Relaxed surfaces of YAlSe3 (P21/c)

Miller indices refer to the conventional cell with roughly a = 13.6 Å, b = 12.5 Å, c = 7.3 Å, beta = 108.3°. A slab's termination, or an adsorbate's site, needn't be the most stable one. Unless it was free, the lattice is the bulk crystal's, which may come from another functional.

A (100) slab (8 Al, 24 Se and 8 Y atoms), relaxed in r2SCAN with the first 16 atoms held:
40
Lattice="7.1469 0 0 0 12.0699 0 0 0 26.6043" pbc="T T F"
Se 5.664 1.924 11.494
Se 2.091 4.111 11.494
Se 1.951 0.066 11.711
Se 5.524 5.969 11.711
Se 2.756 8.261 11.956
Se 6.329 9.844 11.956
Al 4.994 8.028 12.712
Al 1.421 10.077 12.712
Al 5.726 1.993 13.892
Al 2.153 4.042 13.892
Se 0.818 2.226 14.649
Se 4.391 3.809 14.649
Se 1.623 6.101 14.893
Se 5.196 12.004 14.893
Se 5.056 7.959 15.11
Se 1.483 10.146 15.11
Se 0.853 2.042 8.429
Se 4.426 3.993 8.429
Se 4.62 8.203 8.538
Se 1.046 9.902 8.538
Se 0.804 6.376 8.736
Se 4.377 11.728 8.736
Al 6.773 8.245 9.588
Al 3.199 9.859 9.588
Y 6.933 -0.001 9.868
Y 3.224 1.953 9.902
Y 6.797 4.082 9.902
Y 3.359 6.035 9.868
Y 0.214 0.001 16.736
Y 3.788 6.034 16.736
Y 0.35 7.988 16.702
Y 3.923 10.117 16.702
Al 3.948 2.21 17.017
Al 0.374 3.824 17.017
Se 2.77 0.341 17.869
Se 6.343 5.693 17.869
Se 6.101 2.168 18.067
Se 2.527 3.867 18.067
Se 2.72 8.077 18.176
Se 6.294 10.028 18.176

A (100) slab (8 Al, 24 Se and 8 Y atoms), relaxed in r2SCAN with the first 16 atoms held:
40
Lattice="7.1469 0 0 0 12.0699 0 0 0 26.9726" pbc="T T F"
Se 7.136 8.013 11.84
Se 3.562 10.092 11.84
Se 3.08 2.199 11.917
Se 6.653 3.836 11.917
Se 3.398 6.045 11.984
Se 6.971 12.06 11.984
Al 0.816 1.999 12.712
Al 4.39 4.036 12.712
Al 7.124 8.034 14.26
Al 3.55 10.071 14.26
Se 4.542 0.01 14.988
Se 0.969 6.025 14.988
Se 0.804 1.978 15.133
Se 4.378 4.057 15.133
Se 4.861 8.233 15.056
Se 1.287 9.871 15.056
Se 5.036 2.179 8.49
Se 1.463 3.856 8.49
Se 2.393 0.034 8.714
Se 5.967 6.001 8.714
Se 2.393 8.146 8.727
Se 5.966 9.959 8.727
Al 2.812 2.215 9.411
Al 6.385 3.82 9.411
Y 1.293 6.178 10.151
Y 4.718 7.942 10.24
Y 1.145 10.163 10.24
Y 4.866 11.926 10.151
Y 3.222 1.907 16.733
Y 6.795 4.128 16.733
Y 6.648 0.144 16.822
Y 3.074 5.891 16.822
Al 5.129 8.25 17.562
Al 1.555 9.855 17.562
Se 5.547 2.111 18.245
Se 1.974 3.924 18.245
Se 5.547 6.069 18.259
Se 1.973 12.036 18.259
Se 2.904 8.214 18.483
Se 6.477 9.891 18.483

A (22-1) slab (24 Al, 72 Se and 24 Y atoms), relaxed in r2SCAN with the first 40 atoms held:
120
Lattice="16.2397 0 0 -7.5019 16.5423 0 0 0 27.3161" pbc="T T F"
Se -3.066 9.93 11.777
Se 7.866 15.195 11.88
Se 1.064 2.054 12.28
Se -0.077 7.273 12.252
Se -4.699 13.348 12.264
Se -0.796 13.054 12.392
Y -0.322 10.139 12.547
Al 6.435 13.478 12.735
Se 3.262 5.275 12.838
Se 8.89 0.041 12.96
Se 2.356 10.962 12.959
Y 3.743 2.413 13.128
Y 1.849 13.697 13.224
Se -2.514 16.437 13.245
Al 10.52 5.705 13.275
Al -0.119 0.356 13.405
Se 6.487 3.167 13.386
Al -2.731 14.073 13.379
Se 5.447 8.726 13.48
Y 11.535 0.83 13.655
Y 5.94 5.835 13.661
Se 4.527 14.481 13.836
Se 10.989 3.497 13.93
Al 1.354 6.308 13.911
Al -3.535 9.134 13.937
Al 6.955 0.96 14.041
Se 12.488 6.77 14.071
Y 8.125 9.51 14.092
Y 13.733 4.252 14.189
Se 8.585 6.624 14.356
Se 7.618 12.245 14.357
Se 14.213 1.39 14.478
Al 3.539 9.729 14.581
Y 10.296 13.068 14.769
Se 10.769 10.153 14.924
Se 0.171 4.61 15.036
Se -1.568 9.859 15.052
Se -6.19 15.934 15.064
Se 2.108 8.012 15.436
Se -3.2 13.277 15.539
Se 8.939 5.691 7.572
Se 3.458 11.565 7.736
Se 5.412 14.856 7.947
Se 7.168 9.49 8.072
Se 11.078 8.888 8.228
Se 15.135 1.248 8.649
Se 11.495 2.965 8.553
Y 11.438 5.906 8.645
Se -2.021 6.967 8.763
Se -2.871 12.623 8.827
Se 9.467 12.468 8.9
Se -5.502 15.742 9.026
Y -2.761 9.687 9.144
Al 9.149 10.046 9.123
Y 7.887 14.898 9.108
Se -0.402 16.315 9.06
Se 1.148 4.724 9.232
Al 2.37 10.233 9.208
Al 4.327 13.243 9.202
Y 1.367 1.832 9.598
Se 0.087 10.632 9.637
Al 8.33 5.334 9.744
Y -0.382 13.532 9.708
Al 13.33 2.294 9.844
Al -4.875 13.557 9.793
Y 9.876 0.716 9.927
Al 6.321 1.747 9.951
Se 4.186 2.704 10.085
Y 3.604 5.628 10.137
Se 3.39 8.366 10.076
Se 8.239 2.956 10.319
Se 2.339 14.233 10.291
Al -0.718 5.785 10.373
Y 6.17 9.256 10.528
Se 6.315 6.242 10.704
Se 5.809 12.195 10.828
Se 10.17 6.231 11.024
Se 12.364 0.517 11.112
Se 14.095 4.099 11.351
Se 8.8 9.611 11.487
Se 1.174 13.596 15.829
Se 3.38 2.566 15.965
Se 5.111 6.148 16.204
Se 7.306 0.434 16.292
Se 4.164 11.012 16.488
Se 11.16 0.422 16.612
Y 3.804 13.951 16.788
Al 1.954 0.88 16.943
Se 9.236 3.709 16.997
Se 7.634 8.973 17.025
Y 13.872 1.037 17.179
Se 13.289 3.961 17.231
Se 6.584 14.841 17.24
Al 11.154 4.918 17.365
Y 7.6 5.949 17.389
Al 4.146 4.371 17.472
Al -1.391 9.65 17.523
Al 9.145 1.33 17.572
Y 10.356 9.675 17.608
Y -0.131 4.833 17.718
Se 9.887 12.575 17.679
Se 0.088 1.941 18.084
Al 5.646 9.964 18.114
Al 7.604 12.974 18.108
Y 2.087 8.309 18.208
Al 0.825 13.161 18.193
Y -3.505 13.52 18.172
Se 10.375 6.892 18.256
Se -0.765 7.465 18.291
Se 0.506 10.739 18.416
Se -3.395 10.584 18.489
Se -4.245 16.24 18.553
Y 6.038 0.759 18.671
Se 2.34 5.417 18.667
Se 5.98 3.7 18.763
Se -1.104 14.319 19.088
Se 2.805 13.717 19.244
Se 4.562 8.351 19.369
Se 6.516 11.642 19.58
Se 8.537 0.974 19.744
